Relaxed structures: C2/c Nb2O5(111) on C2/c Ta2O5(111)

1 cell of Nb2O5(111) on 1 of Ta2O5(111), with [1-10] along [1-10]; the film is strained by +0.2% and −0.8% in the plane and +0.4% along its normal. The learned potential PET-MAD placed the film on the substrate, for up to three pairs of terminations. DFT then relaxed up to 6 Å on each side of the interface, with the rest of the substrate held and the rest of the film rigid, and the same atoms of each slab alone.

The interface (24 Nb, 120 O and 24 Ta atoms), relaxed in r2SCAN+rVV10:
168
Lattice="6.841 0 0 -0.4338 7.3202 0 0 0 53.76" pbc="T T F"
O -0.031 6.255 7.261
O 2.839 6.934 7.404
O -0.086 2.358 7.692
O 1.905 4.12 7.876
O 4.901 4.379 8.036
Ta 0.032 4.457 8.069
Ta 0.146 0.578 8.215
O 3.639 2.031 8.708
Ta 3.546 0.095 9.045
Ta 3.426 3.82 9.054
O 5.511 0.101 9.156
O 1.539 0.635 9.436
O 0.149 4.944 9.785
O 2.741 5.662 9.964
O 1.956 3.201 10.606
O 4.515 3.847 10.749
O 3.564 0.957 11.221
O 6.51 1.545 11.446
Ta 1.607 1.492 11.483
Ta 1.417 5.087 11.456
O 1.004 6.838 11.807
O 4.975 6.304 12.034
Ta 5.091 0.754 12.447
O -0.039 4.292 12.42
Ta 4.903 4.379 12.464
O 2.853 4.939 12.766
O 1.89 2.042 13.183
O 4.461 2.63 13.312
O 3.679 0.176 13.942
O 6.249 0.764 14.071
O 4.853 5.187 14.488
Ta 3.056 2.04 14.782
Ta 2.823 5.728 14.752
O 0.914 5.825 14.766
O 2.722 3.805 15.206
O -0.146 3.226 15.349
O 1.661 1.205 15.789
Ta 6.593 1.302 15.802
Ta 6.361 4.99 15.772
O 4.563 1.843 16.067
O 3.167 6.266 16.483
O 5.737 6.854 16.613
O 4.956 4.4 17.242
O 0.685 4.988 17.372
O 6.564 2.092 17.789
Ta 4.534 2.632 18.053
O 2.625 2.729 18.066
Ta 4.332 6.265 18.083
O 4.432 0.709 18.506
O 1.564 0.13 18.649
Ta 1.23 1.894 19.073
O 2.938 5.43 19.089
Ta 1.029 5.527 19.103
O 5.84 6.068 19.367
O 4.878 3.171 19.784
O 0.607 3.759 19.913
O 6.666 1.304 20.543
O 2.396 1.893 20.672
O 1 6.316 21.089
Ta 6.043 3.178 21.389
Ta 5.813 6.866 21.364
O 3.905 6.953 21.379
O 5.715 4.936 21.813
O 2.833 4.359 21.943
O 4.642 2.35 22.389
Ta 2.731 2.426 22.396
Ta 2.502 6.114 22.369
O 0.71 2.971 22.676
O 6.604 0.083 23.085
O 2.328 0.67 23.22
O 1.108 5.531 23.849
O 3.682 6.108 23.971
O 2.724 3.239 24.387
Ta 0.922 0.081 24.705
Ta 0.693 3.775 24.683
O 5.629 3.865 24.695
O 0.605 1.846 25.125
O 4.554 1.274 25.25
Ta 4.204 3.032 25.656
O 5.923 6.586 25.696
Ta 4 6.655 25.691
O 1.998 7.185 25.971
O 1.066 4.307 26.399
O 3.635 4.898 26.524
O 2.852 2.436 27.141
O 5.417 3.006 27.283
O 4.446 0.133 27.698
Nb 2.413 0.739 28.001
O 0.509 0.774 28.006
Nb 2.219 4.347 28.042
O 1.894 6.079 28.436
O 5.864 5.484 28.553
Nb 5.498 7.205 28.931
O 0.819 3.48 29.007
Nb 5.74 3.49 28.994
O 3.741 4.092 29.273
O 2.79 1.211 29.702
O 5.353 1.792 29.851
O 4.144 6.652 30.454
O -0.126 7.226 30.589
O 5.754 4.357 31.019
O 1.826 4.978 31.31
Nb 3.739 4.952 31.32
Nb 3.986 1.232 31.376
O 3.632 2.964 31.743
O 0.761 2.375 31.865
Nb 0.405 4.105 32.235
Nb 0.65 0.383 32.291
O 2.567 0.364 32.306
O 5.482 0.984 32.594
O 4.099 5.426 33.022
O -0.177 6.005 33.153
O 5.891 3.545 33.771
O 1.615 4.124 33.903
O 0.665 1.245 34.331
Nb 5.498 1.846 34.641
O 3.582 1.864 34.624
Nb 5.312 5.444 34.692
O 4.956 7.178 35.056
O 2.079 6.588 35.187
Nb 2.158 1.001 35.551
Nb 1.971 4.599 35.602
O 3.887 4.582 35.619
O -0.038 5.2 35.913
O 5.854 2.322 36.34
O 1.578 2.901 36.472
O 0.805 0.441 37.09
O 3.37 1.02 37.222
O 1.987 5.461 37.65
O 4.903 6.08 37.943
Nb 0.226 2.34 38.011
Nb -0.022 6.062 37.96
O -0.13 4.073 38.375
O 3.834 3.484 38.506
Nb 3.726 1.495 38.921
O 5.643 1.477 38.938
Nb 3.479 5.217 38.87
O 1.718 2.095 39.232
O 0.335 6.538 39.659
O 2.899 7.116 39.791
O 2.127 4.657 40.409
O 4.691 5.235 40.541
O 3.742 2.357 40.968
Nb 1.708 2.971 41.31
O 6.646 2.995 41.33
Nb 1.543 6.567 41.34
O 1.629 0.989 41.699
O 5.602 0.446 41.921
Nb 5.165 2.168 42.223
Nb 5.013 5.73 42.217
O 0.107 5.729 42.275
O 3.049 6.322 42.514
O 2.101 3.442 43.006
O 4.666 4.079 43.144
O 3.897 1.621 43.789
O 6.494 2.336 43.983
O 5.092 6.645 44.305
O 1.138 7.171 44.528
Nb 3.242 3.465 44.749
Nb 3.105 7.208 44.706
O 3.005 5.236 45.052
Nb -0.325 6.681 45.487
Nb 6.624 2.784 45.674
O 1.764 2.889 45.735
O 4.749 3.153 45.911
O -0.098 4.929 46.04
O 3.737 0.349 46.342
O 6.691 0.984 46.487

The strained slab of C2/c Nb2O5(111) alone (24 Nb and 60 O atoms), relaxed in r2SCAN+rVV10:
84
Lattice="6.841 0 0 -0.4338 7.3202 0 0 0 33.6" pbc="T T F"
O 2.543 2.368 7.107
O 5.483 3.006 7.246
O 2.038 5.747 7.575
O 4.474 0.209 7.69
O 0.607 0.498 7.872
Nb 2.601 0.57 7.913
Nb 2.278 3.989 8.101
O 5.784 5.436 8.527
Nb 5.55 7.212 8.843
Nb 5.692 3.471 8.878
O 0.816 3.5 9.071
O 3.7 4.036 9.293
O 2.725 1.025 9.61
O 5.32 1.735 9.802
O 4.126 6.597 10.443
O -0.149 7.235 10.579
O 5.741 4.357 11.075
O 1.835 4.958 11.305
Nb 4.059 1.189 11.354
Nb 3.771 4.945 11.358
O 3.619 2.91 11.671
O 0.757 2.365 11.887
Nb 0.406 4.111 12.239
Nb 0.682 0.383 12.278
O 2.582 0.351 12.261
O 5.481 0.996 12.613
O 4.098 5.438 13.041
O -0.178 6.017 13.172
O 5.89 3.557 13.791
O 1.614 4.136 13.922
O 0.664 1.257 14.35
O 3.581 1.876 14.643
Nb 5.497 1.858 14.66
Nb 5.311 5.456 14.711
O 4.955 7.19 15.075
O 2.078 6.6 15.206
Nb 2.157 1.013 15.571
Nb 1.97 4.611 15.622
O 3.887 4.594 15.639
O -0.039 5.212 15.932
O 5.854 2.334 16.36
O 1.577 2.913 16.491
O 0.804 0.453 17.109
O 3.369 1.032 17.241
O 1.986 5.473 17.669
Nb 0.225 2.352 18.03
Nb -0.023 6.074 17.979
O 4.902 6.092 17.962
O -0.131 4.085 18.394
O 3.833 3.495 18.525
Nb 3.725 1.507 18.94
Nb 3.478 5.229 18.889
O 5.642 1.489 18.957
O 1.717 2.107 19.251
O 0.334 6.55 19.678
O 2.898 7.128 19.81
O 2.126 4.668 20.428
O 4.69 5.247 20.56
O 3.741 2.369 20.988
Nb 1.707 2.983 21.329
O 6.645 3.007 21.349
Nb 1.542 6.579 21.359
O 1.628 1.001 21.718
O 5.601 0.458 21.94
Nb 5.164 2.18 22.242
Nb 5.012 5.742 22.236
O 0.106 5.741 22.294
O 3.048 6.334 22.533
O 2.1 3.454 23.025
O 4.665 4.091 23.163
O 3.896 1.633 23.808
O 6.493 2.348 24.002
O 5.091 6.657 24.324
O 1.137 7.183 24.547
Nb 3.103 7.22 24.725
Nb 3.241 3.477 24.768
O 3.004 5.248 25.071
Nb -0.326 6.692 25.506
Nb 6.623 2.797 25.693
O 1.763 2.901 25.754
O 4.748 3.165 25.931
O -0.099 4.941 26.059
O 3.736 0.361 26.361
O 6.69 0.996 26.506
